Relaxed structures from a DFT study of imidazole adsorbed on TiN(111), with a full layer of O in the places of the next N, and H on one O in three

They can include metastable forms and reference structures, such as a clean host or a free molecule. Learned potentials proposed many of the starting structures, and made any amorphous part.

A slab (C3H8N38O24Ti48), relaxed in r2SCAN+rVV10 with the first 48 atoms held:
121
Lattice="10.3475 0 0 -5.1737 8.9612 0 0 0 31" pbc="T T F"
O 1.725 0 5
O 6.898 0 5
O -0.862 1.494 5
O 4.311 1.494 5
O 1.725 2.987 5
O 6.898 2.987 5
O -0.862 4.481 5
O 4.311 4.481 5
O -3.449 5.974 5
O 1.725 5.974 5
O -0.862 7.468 5
O 4.311 7.468 5
Ti 3.449 0 5.95
Ti 8.623 0 5.95
Ti 0.862 1.494 5.95
Ti 6.036 1.494 5.95
Ti -1.725 2.987 5.95
Ti 3.449 2.987 5.95
Ti 0.862 4.481 5.95
Ti 6.036 4.481 5.95
Ti -1.725 5.974 5.95
Ti 3.449 5.974 5.95
Ti -4.311 7.468 5.95
Ti 0.862 7.468 5.95
N 0 0 7.17
N 5.174 0 7.17
N 2.587 1.494 7.17
N 7.761 1.494 7.17
N 0 2.987 7.17
N 5.174 2.987 7.17
N -2.587 4.481 7.17
N 2.587 4.481 7.17
N 0 5.974 7.17
N 5.174 5.974 7.17
N -2.587 7.468 7.17
N 2.587 7.468 7.17
Ti 1.725 0 8.389
Ti 6.898 0 8.389
Ti -0.862 1.494 8.389
Ti 4.311 1.494 8.389
Ti 1.725 2.987 8.389
Ti 6.898 2.987 8.389
Ti -0.862 4.481 8.389
Ti 4.311 4.481 8.389
Ti -3.449 5.974 8.389
Ti 1.725 5.974 8.389
Ti -0.862 7.468 8.389
Ti 4.311 7.468 8.389
N 0.861 1.497 9.615
N 6.034 1.497 9.616
N -1.72 2.988 9.616
N 3.454 2.988 9.616
N 0.86 4.478 9.614
N 6.035 4.477 9.613
N -1.726 5.978 9.616
N 3.446 5.979 9.615
N -4.307 7.468 9.615
N 0.865 7.468 9.617
N -1.726 8.958 9.614
N 3.446 8.958 9.613
Ti 10.345 0 10.835
Ti 2.586 1.494 10.838
Ti 7.76 1.494 10.839
Ti 2.587 4.48 10.839
Ti 7.761 4.477 10.838
Ti -0.002 5.973 10.841
Ti 5.17 5.972 10.834
Ti -0.002 8.96 10.841
Ti 0.004 2.988 10.857
Ti 5.178 2.991 10.856
Ti -2.584 7.469 10.859
Ti 2.586 7.47 10.857
N -0.857 1.503 12.068
N 4.313 1.496 12.071
N 1.711 2.989 12.069
N 6.885 2.987 12.069
N -0.858 4.473 12.073
N 4.318 4.468 12.067
N -3.443 5.979 12.063
N 1.73 5.984 12.069
N -0.874 7.469 12.073
N 4.299 7.468 12.067
N 1.733 8.948 12.07
N -3.441 8.954 12.066
Ti 0.904 1.423 13.247
Ti 6.08 1.422 13.243
Ti 3.367 2.985 13.244
Ti 8.541 2.992 13.247
Ti 3.494 5.904 13.247
Ti 5.973 7.471 13.241
Ti 3.483 0.054 13.281
Ti 8.668 0.072 13.255
Ti 0.905 4.553 13.255
Ti 6.077 4.554 13.251
Ti -1.688 5.925 13.264
Ti 0.781 7.468 13.255
O 5.176 0.002 14.276
O 2.584 1.493 14.278
O 7.761 1.492 14.276
O 2.588 4.478 14.277
O 7.756 4.479 14.286
O 0.001 5.967 14.277
O 5.172 5.971 14.268
O -5.173 8.959 14.272
O 0 2.986 14.383
O 5.171 2.979 14.382
O -2.59 7.467 14.357
O 2.593 7.464 14.384
H 5.149 2.915 15.34
H 0.004 2.99 15.344
H 2.622 7.457 15.345
H -2.812 7.39 15.356
H 7.117 4.947 16.625
N -3.593 7.045 16.705
C 6.503 5.775 16.944
H -4.732 8.82 17.068
C 5.677 7.751 17.18
N 5.316 5.638 17.574
C 4.768 6.891 17.727
H 4.882 4.77 17.837
H 3.819 7.045 18.209

A slab (C3H8N38O24Ti48), relaxed in r2SCAN+rVV10 with the first 48 atoms held:
121
Lattice="10.3475 0 0 -5.1737 8.9612 0 0 0 31" pbc="T T F"
O 1.725 0 5
O 6.898 0 5
O -0.862 1.494 5
O 4.311 1.494 5
O 1.725 2.987 5
O 6.898 2.987 5
O -0.862 4.481 5
O 4.311 4.481 5
O -3.449 5.974 5
O 1.725 5.974 5
O -0.862 7.468 5
O 4.311 7.468 5
Ti 3.449 0 5.95
Ti 8.623 0 5.95
Ti 0.862 1.494 5.95
Ti 6.036 1.494 5.95
Ti -1.725 2.987 5.95
Ti 3.449 2.987 5.95
Ti 0.862 4.481 5.95
Ti 6.036 4.481 5.95
Ti -1.725 5.974 5.95
Ti 3.449 5.974 5.95
Ti -4.311 7.468 5.95
Ti 0.862 7.468 5.95
N 0 0 7.17
N 5.174 0 7.17
N 2.587 1.494 7.17
N 7.761 1.494 7.17
N 0 2.987 7.17
N 5.174 2.987 7.17
N -2.587 4.481 7.17
N 2.587 4.481 7.17
N 0 5.974 7.17
N 5.174 5.974 7.17
N -2.587 7.468 7.17
N 2.587 7.468 7.17
Ti 1.725 0 8.389
Ti 6.898 0 8.389
Ti -0.862 1.494 8.389
Ti 4.311 1.494 8.389
Ti 1.725 2.987 8.389
Ti 6.898 2.987 8.389
Ti -0.862 4.481 8.389
Ti 4.311 4.481 8.389
Ti -3.449 5.974 8.389
Ti 1.725 5.974 8.389
Ti -0.862 7.468 8.389
Ti 4.311 7.468 8.389
N 0.861 1.498 9.615
N 6.034 1.497 9.616
N -1.72 2.988 9.616
N 3.454 2.988 9.616
N 0.86 4.478 9.615
N 6.035 4.478 9.613
N -1.726 5.978 9.616
N 3.447 5.979 9.615
N -4.307 7.468 9.615
N 0.865 7.468 9.617
N -1.726 8.958 9.614
N 3.446 8.958 9.613
Ti 5.172 0 10.84
Ti 10.345 0 10.835
Ti 2.586 1.494 10.838
Ti 7.76 1.495 10.839
Ti 2.587 4.48 10.839
Ti 7.761 4.477 10.838
Ti -0.002 5.973 10.842
Ti 5.17 5.973 10.835
Ti 0.003 2.988 10.857
Ti 5.178 2.992 10.857
Ti -2.584 7.47 10.858
Ti 2.586 7.471 10.857
N -0.857 1.504 12.068
N 4.314 1.497 12.071
N 1.711 2.989 12.069
N 6.885 2.988 12.069
N -0.858 4.474 12.074
N 4.317 4.469 12.068
N -3.443 5.979 12.064
N 1.73 5.984 12.07
N -0.874 7.469 12.072
N 4.299 7.469 12.067
N 1.733 8.949 12.069
N -3.441 8.954 12.065
Ti 0.905 1.423 13.248
Ti 6.079 1.423 13.243
Ti 3.367 2.985 13.245
Ti 8.541 2.993 13.248
Ti 3.494 5.905 13.247
Ti 5.973 7.472 13.241
Ti 3.483 0.054 13.279
Ti 8.668 0.073 13.255
Ti 0.905 4.554 13.255
Ti 6.077 4.553 13.251
Ti -1.688 5.924 13.266
Ti 0.781 7.469 13.254
O 5.176 0.003 14.275
O 2.584 1.493 14.279
O 7.76 1.492 14.276
O 2.588 4.479 14.278
O 7.754 4.481 14.289
O 0.002 5.969 14.277
O 5.172 5.972 14.269
O -5.172 8.96 14.271
O -0.001 2.986 14.383
O 5.171 2.979 14.383
O -2.587 7.469 14.354
O 2.592 7.466 14.384
H 5.15 2.906 15.341
H -0.003 2.991 15.345
H 2.616 7.47 15.346
H -2.795 7.412 15.358
H 6.917 5.022 16.595
N -3.563 7.143 16.72
C 6.399 5.904 16.942
H 0.682 0.063 17.138
C -4.547 7.953 17.23
N 5.22 5.884 17.598
H 4.691 5.064 17.836
C 4.815 7.187 17.783
H 3.898 7.435 18.288

A slab (C3H8N38O24Ti48), relaxed in r2SCAN+rVV10 with the first 48 atoms held:
121
Lattice="10.3475 0 0 -5.1737 8.9612 0 0 0 31" pbc="T T F"
O 1.725 0 5
O 6.898 0 5
O -0.862 1.494 5
O 4.311 1.494 5
O 1.725 2.987 5
O 6.898 2.987 5
O -0.862 4.481 5
O 4.311 4.481 5
O -3.449 5.974 5
O 1.725 5.974 5
O -0.862 7.468 5
O 4.311 7.468 5
Ti 3.449 0 5.95
Ti 8.623 0 5.95
Ti 0.862 1.494 5.95
Ti 6.036 1.494 5.95
Ti -1.725 2.987 5.95
Ti 3.449 2.987 5.95
Ti 0.862 4.481 5.95
Ti 6.036 4.481 5.95
Ti -1.725 5.974 5.95
Ti 3.449 5.974 5.95
Ti -4.311 7.468 5.95
Ti 0.862 7.468 5.95
N 0 0 7.17
N 5.174 0 7.17
N 2.587 1.494 7.17
N 7.761 1.494 7.17
N 0 2.987 7.17
N 5.174 2.987 7.17
N -2.587 4.481 7.17
N 2.587 4.481 7.17
N 0 5.974 7.17
N 5.174 5.974 7.17
N -2.587 7.468 7.17
N 2.587 7.468 7.17
Ti 1.725 0 8.389
Ti 6.898 0 8.389
Ti -0.862 1.494 8.389
Ti 4.311 1.494 8.389
Ti 1.725 2.987 8.389
Ti 6.898 2.987 8.389
Ti -0.862 4.481 8.389
Ti 4.311 4.481 8.389
Ti -3.449 5.974 8.389
Ti 1.725 5.974 8.389
Ti -0.862 7.468 8.389
Ti 4.311 7.468 8.389
N 0.861 1.497 9.615
N 6.035 1.498 9.617
N -1.721 2.987 9.616
N 3.453 2.988 9.615
N 0.86 4.477 9.612
N 6.034 4.477 9.615
N -1.726 5.977 9.616
N 3.447 5.979 9.616
N -4.307 7.468 9.615
N 0.867 7.468 9.616
N -1.726 8.957 9.613
N 3.447 8.959 9.614
Ti 2.588 1.49 10.835
Ti 7.759 1.494 10.842
Ti 2.588 4.482 10.836
Ti 7.76 4.477 10.841
Ti 0.001 5.974 10.837
Ti 5.173 5.974 10.839
Ti -5.172 8.958 10.837
Ti 0.001 8.96 10.838
Ti 0 2.99 10.858
Ti 5.172 2.99 10.857
Ti -2.585 7.468 10.856
Ti 2.589 7.474 10.857
N -0.862 1.504 12.067
N 4.317 1.502 12.068
N 1.715 2.989 12.061
N 6.891 2.987 12.077
N -0.857 4.467 12.069
N 4.319 4.47 12.07
N -3.446 5.983 12.068
N 1.728 5.981 12.068
N -0.875 7.469 12.068
N 4.298 7.468 12.07
N -3.442 8.95 12.068
N 1.73 8.951 12.072
Ti 0.892 1.441 13.238
Ti 3.365 2.989 13.246
Ti -1.681 5.904 13.241
Ti 3.487 5.902 13.247
Ti 0.78 7.468 13.248
Ti 5.953 7.471 13.247
Ti 3.488 0.076 13.254
Ti 8.666 0.073 13.256
Ti 6.079 1.425 13.252
Ti 8.559 2.991 13.281
Ti 0.888 4.538 13.262
Ti 6.077 4.553 13.258
O 2.587 1.491 14.268
O 7.759 1.488 14.279
O 2.582 4.479 14.272
O 7.756 4.484 14.276
O 0 5.974 14.274
O 5.171 5.974 14.277
O -5.172 8.96 14.282
O -0.005 8.958 14.279
O 0.004 2.987 14.358
O 5.164 2.985 14.384
O -2.588 7.46 14.383
O 2.584 7.466 14.384
H 5.123 2.981 15.346
H -2.573 7.386 15.341
H 2.576 7.473 15.345
H 0.222 2.91 15.356
H 0.73 0.475 16.636
N 1.019 2.585 16.71
C 1.323 1.324 16.941
H 2.103 4.398 17.05
C 2.082 3.328 17.16
N 2.528 1.228 17.541
C 3.035 2.501 17.682
H 3.004 0.376 17.782
H 3.988 2.689 18.145

A slab (C3H8N38O24Ti48), relaxed in r2SCAN+rVV10 with the first 48 atoms held:
121
Lattice="10.3475 0 0 -5.1737 8.9612 0 0 0 31" pbc="T T F"
O 1.725 0 5
O 6.898 0 5
O -0.862 1.494 5
O 4.311 1.494 5
O 1.725 2.987 5
O 6.898 2.987 5
O -0.862 4.481 5
O 4.311 4.481 5
O -3.449 5.974 5
O 1.725 5.974 5
O -0.862 7.468 5
O 4.311 7.468 5
Ti 3.449 0 5.95
Ti 8.623 0 5.95
Ti 0.862 1.494 5.95
Ti 6.036 1.494 5.95
Ti -1.725 2.987 5.95
Ti 3.449 2.987 5.95
Ti 0.862 4.481 5.95
Ti 6.036 4.481 5.95
Ti -1.725 5.974 5.95
Ti 3.449 5.974 5.95
Ti -4.311 7.468 5.95
Ti 0.862 7.468 5.95
N 0 0 7.17
N 5.174 0 7.17
N 2.587 1.494 7.17
N 7.761 1.494 7.17
N 0 2.987 7.17
N 5.174 2.987 7.17
N -2.587 4.481 7.17
N 2.587 4.481 7.17
N 0 5.974 7.17
N 5.174 5.974 7.17
N -2.587 7.468 7.17
N 2.587 7.468 7.17
Ti 1.725 0 8.389
Ti 6.898 0 8.389
Ti -0.862 1.494 8.389
Ti 4.311 1.494 8.389
Ti 1.725 2.987 8.389
Ti 6.898 2.987 8.389
Ti -0.862 4.481 8.389
Ti 4.311 4.481 8.389
Ti -3.449 5.974 8.389
Ti 1.725 5.974 8.389
Ti -0.862 7.468 8.389
Ti 4.311 7.468 8.389
N 0.86 1.498 9.615
N 6.034 1.497 9.616
N -1.721 2.988 9.616
N 3.454 2.988 9.616
N 0.861 4.477 9.613
N 6.034 4.477 9.613
N -1.726 5.977 9.616
N 3.448 5.979 9.616
N -4.308 7.469 9.615
N 0.867 7.468 9.617
N -1.726 8.957 9.613
N 3.446 8.959 9.614
Ti 5.174 -0.001 10.839
Ti 10.346 -0.001 10.837
Ti 2.587 1.492 10.834
Ti 7.758 1.494 10.842
Ti 2.587 4.481 10.837
Ti 7.759 4.479 10.84
Ti -0.002 5.972 10.839
Ti 5.175 5.974 10.839
Ti 0 2.99 10.857
Ti 5.177 2.99 10.858
Ti -2.585 7.469 10.855
Ti 2.588 7.471 10.857
N -0.858 1.499 12.067
N 4.318 1.502 12.068
N 1.712 2.988 12.067
N 6.886 2.987 12.073
N -0.854 4.471 12.07
N 4.317 4.47 12.068
N -3.446 5.983 12.067
N 1.728 5.981 12.07
N -0.874 7.47 12.067
N 4.297 7.469 12.07
N -3.442 8.95 12.067
N 1.732 8.951 12.073
Ti 0.902 1.429 13.25
Ti 3.369 2.986 13.249
Ti 8.554 2.986 13.245
Ti -1.686 5.911 13.24
Ti 5.955 7.469 13.248
Ti 3.491 0.072 13.254
Ti 8.665 0.073 13.264
Ti 6.079 1.426 13.256
Ti 0.902 4.548 13.27
Ti 6.073 4.55 13.254
Ti 3.491 5.905 13.251
Ti 0.782 7.469 13.25
O 2.587 1.488 14.266
O 7.761 1.494 14.28
O 2.588 4.478 14.264
O 7.754 4.484 14.291
O -0.007 5.972 14.27
O 5.173 5.973 14.27
O -5.174 8.96 14.27
O -0.004 8.958 14.272
O 0.013 2.975 14.366
O 5.168 2.985 14.387
O -2.591 7.47 14.386
O 2.585 7.461 14.386
H 0.005 2.907 15.343
H 5.125 2.985 15.349
H 2.587 7.425 15.349
H -2.618 7.514 15.347
H -2.014 4.525 16.151
N -1.297 4.264 16.825
H 8.713 2.143 16.908
C -0.976 2.963 17.143
H -0.248 6.106 17.082
C -0.271 5.042 17.251
C 0.239 3.039 17.781
N 0.668 4.34 17.846
H 0.816 2.232 18.203

A slab (C3H8N38O24Ti48), relaxed in rev-vdW-DF2 with the first 48 atoms held:
121
Lattice="10.362 0 0 -5.181 8.9737 0 0 0 31.0434" pbc="T T F"
O 1.727 0 5.007
O 6.908 0 5.007
O -0.863 1.496 5.007
O 4.317 1.496 5.007
O 1.727 2.991 5.007
O 6.908 2.991 5.007
O -0.863 4.487 5.007
O 4.317 4.487 5.007
O -3.454 5.982 5.007
O 1.727 5.982 5.007
O -0.863 7.479 5.007
O 4.317 7.479 5.007
Ti 3.454 0 5.958
Ti 8.635 0 5.958
Ti 0.863 1.496 5.958
Ti 6.045 1.496 5.958
Ti -1.727 2.991 5.958
Ti 3.454 2.991 5.958
Ti 0.863 4.487 5.958
Ti 6.045 4.487 5.958
Ti -1.727 5.982 5.958
Ti 3.454 5.982 5.958
Ti -4.317 7.479 5.958
Ti 0.863 7.479 5.958
N 0 0 7.18
N 5.181 0 7.18
N 2.591 1.496 7.18
N 7.772 1.496 7.18
N 0 2.991 7.18
N 5.181 2.991 7.18
N -2.591 4.487 7.18
N 2.591 4.487 7.18
N 0 5.982 7.18
N 5.181 5.982 7.18
N -2.591 7.479 7.18
N 2.591 7.479 7.18
Ti 1.727 0 8.401
Ti 6.908 0 8.401
Ti -0.863 1.496 8.401
Ti 4.317 1.496 8.401
Ti 1.727 2.991 8.401
Ti 6.908 2.991 8.401
Ti -0.863 4.487 8.401
Ti 4.317 4.487 8.401
Ti -3.454 5.982 8.401
Ti 1.727 5.982 8.401
Ti -0.863 7.479 8.401
Ti 4.317 7.479 8.401
N 0.862 1.5 9.629
N 6.043 1.499 9.63
N -1.722 2.992 9.629
N 3.459 2.992 9.63
N 0.861 4.484 9.628
N 6.043 4.484 9.627
N -1.728 5.986 9.629
N 3.451 5.987 9.628
N -4.314 7.479 9.628
N 0.866 7.479 9.63
N -1.728 8.971 9.627
N 3.451 8.97 9.627
Ti 5.177 5.981 10.85
Ti 5.18 0 10.855
Ti 10.36 0 10.851
Ti 2.591 1.496 10.853
Ti 7.771 1.496 10.854
Ti 0.003 2.992 10.872
Ti 5.185 2.995 10.871
Ti -2.589 4.483 10.852
Ti 2.591 4.487 10.853
Ti -0.002 5.981 10.855
Ti -2.588 7.48 10.873
Ti 2.59 7.481 10.872
N -0.858 1.506 12.083
N 4.32 1.499 12.086
N 1.713 2.993 12.083
N 6.895 2.991 12.084
N -0.859 4.48 12.087
N 4.324 4.475 12.082
N -3.448 5.987 12.077
N 1.733 5.992 12.084
N -0.875 7.48 12.085
N 4.305 7.479 12.082
N -3.445 8.967 12.08
N 1.735 8.962 12.085
Ti 3.487 0.053 13.297
Ti 8.68 0.072 13.273
Ti 0.905 1.425 13.265
Ti 6.087 1.425 13.261
Ti 3.372 2.989 13.26
Ti 8.554 2.996 13.265
Ti 0.906 4.56 13.271
Ti 6.086 4.56 13.268
Ti -1.692 5.935 13.279
Ti 3.5 5.913 13.266
Ti 0.782 7.478 13.27
Ti 5.983 7.481 13.258
O 5.183 0.001 14.302
O 2.587 1.496 14.304
O 7.772 1.494 14.303
O 2.591 4.484 14.302
O 7.767 4.486 14.313
O 0.001 5.977 14.303
O 5.182 5.979 14.297
O -5.179 8.971 14.3
O 0 2.99 14.408
O 5.178 2.985 14.407
O -2.592 7.478 14.377
O 2.595 7.475 14.409
H 5.148 2.932 15.376
H 0.008 2.993 15.379
H -2.802 7.397 15.396
H 2.607 7.468 15.381
H 7.237 4.943 16.662
N -3.512 7.048 16.753
C 6.641 5.772 17.035
H -4.636 8.828 17.195
C 5.813 7.754 17.321
N 5.516 5.634 17.782
C 4.969 6.889 17.97
H 5.121 4.759 18.108
H 4.059 7.042 18.537

A slab (C3H8N38O24Ti48), relaxed in vdW-DF2 with the first 48 atoms held:
121
Lattice="10.6041 0 0 -5.3021 9.1834 0 0 0 31.7688" pbc="T T F"
O 1.768 0 5.124
O 7.069 0 5.124
O -0.883 1.531 5.124
O 4.418 1.531 5.124
O 1.768 3.061 5.124
O 7.069 3.061 5.124
O -0.883 4.592 5.124
O 4.418 4.592 5.124
O -3.535 6.122 5.124
O 1.768 6.122 5.124
O -0.883 7.653 5.124
O 4.418 7.653 5.124
Ti 3.534 0 6.098
Ti 8.837 0 6.098
Ti 0.883 1.531 6.098
Ti 6.186 1.531 6.098
Ti -1.768 3.061 6.098
Ti 3.534 3.061 6.098
Ti 0.883 4.592 6.098
Ti 6.186 4.592 6.098
Ti -1.768 6.122 6.098
Ti 3.534 6.122 6.098
Ti -4.418 7.653 6.098
Ti 0.883 7.653 6.098
N 0 0 7.348
N 5.302 0 7.348
N 2.651 1.531 7.348
N 7.953 1.531 7.348
N 0 3.061 7.348
N 5.302 3.061 7.348
N -2.651 4.592 7.348
N 2.651 4.592 7.348
N 0 6.122 7.348
N 5.302 6.122 7.348
N -2.651 7.653 7.348
N 2.651 7.653 7.348
Ti 1.768 0 8.597
Ti 7.069 0 8.597
Ti -0.883 1.531 8.597
Ti 4.418 1.531 8.597
Ti 1.768 3.061 8.597
Ti 7.069 3.061 8.597
Ti -0.883 4.592 8.597
Ti 4.418 4.592 8.597
Ti -3.535 6.122 8.597
Ti 1.768 6.122 8.597
Ti -0.883 7.653 8.597
Ti 4.418 7.653 8.597
N 6.184 4.588 9.85
N 0.882 1.535 9.852
N 6.183 1.535 9.853
N -1.762 3.062 9.853
N 3.54 3.062 9.853
N 0.881 4.588 9.851
N -1.769 6.127 9.853
N 3.532 6.128 9.851
N -4.413 7.654 9.851
N 0.887 7.654 9.853
N -1.77 9.179 9.851
N 3.531 9.179 9.85
Ti 5.3 0 11.101
Ti 10.602 -0.001 11.094
Ti 2.651 1.53 11.098
Ti 7.952 1.531 11.098
Ti 0.004 3.063 11.131
Ti 5.306 3.066 11.13
Ti -2.65 4.589 11.098
Ti 2.651 4.591 11.097
Ti -0.003 6.12 11.101
Ti 5.298 6.121 11.093
Ti -2.648 7.655 11.133
Ti 2.65 7.657 11.131
N -0.879 1.539 12.364
N 4.42 1.534 12.367
N 1.756 3.063 12.365
N 7.058 3.062 12.366
N -0.88 4.586 12.37
N 4.424 4.582 12.363
N -3.53 6.126 12.359
N 1.772 6.13 12.366
N -0.894 7.654 12.369
N 4.407 7.654 12.363
N -3.528 9.178 12.362
N 1.774 9.173 12.366
Ti 3.578 0.069 13.611
Ti 8.888 0.084 13.586
Ti 0.932 1.449 13.577
Ti 6.235 1.45 13.573
Ti 3.441 3.059 13.573
Ti 8.743 3.069 13.577
Ti 0.933 4.676 13.585
Ti 6.234 4.677 13.579
Ti 3.586 6.043 13.577
Ti -1.723 6.06 13.594
Ti 0.791 7.654 13.583
Ti 6.109 7.657 13.567
O 0 -0.001 14.605
O 5.305 0.002 14.611
O 2.648 1.53 14.613
O 7.954 1.529 14.611
O 2.653 4.59 14.612
O 7.946 4.591 14.621
O 0.002 6.117 14.613
O 5.3 6.119 14.602
O 0 3.06 14.722
O 5.3 3.056 14.721
O -2.653 7.654 14.699
O 2.658 7.651 14.723
H 5.286 3.008 15.688
H 0.001 3.061 15.692
H -2.819 7.602 15.689
H 2.679 7.647 15.693
H 7.215 5.131 17.147
N -3.684 7.252 17.195
C 6.618 5.982 17.433
H -4.788 9.069 17.537
C 5.84 7.999 17.646
N 5.393 5.88 18.033
C 4.879 7.167 18.168
H 4.918 5.025 18.278
H 3.922 7.354 18.619
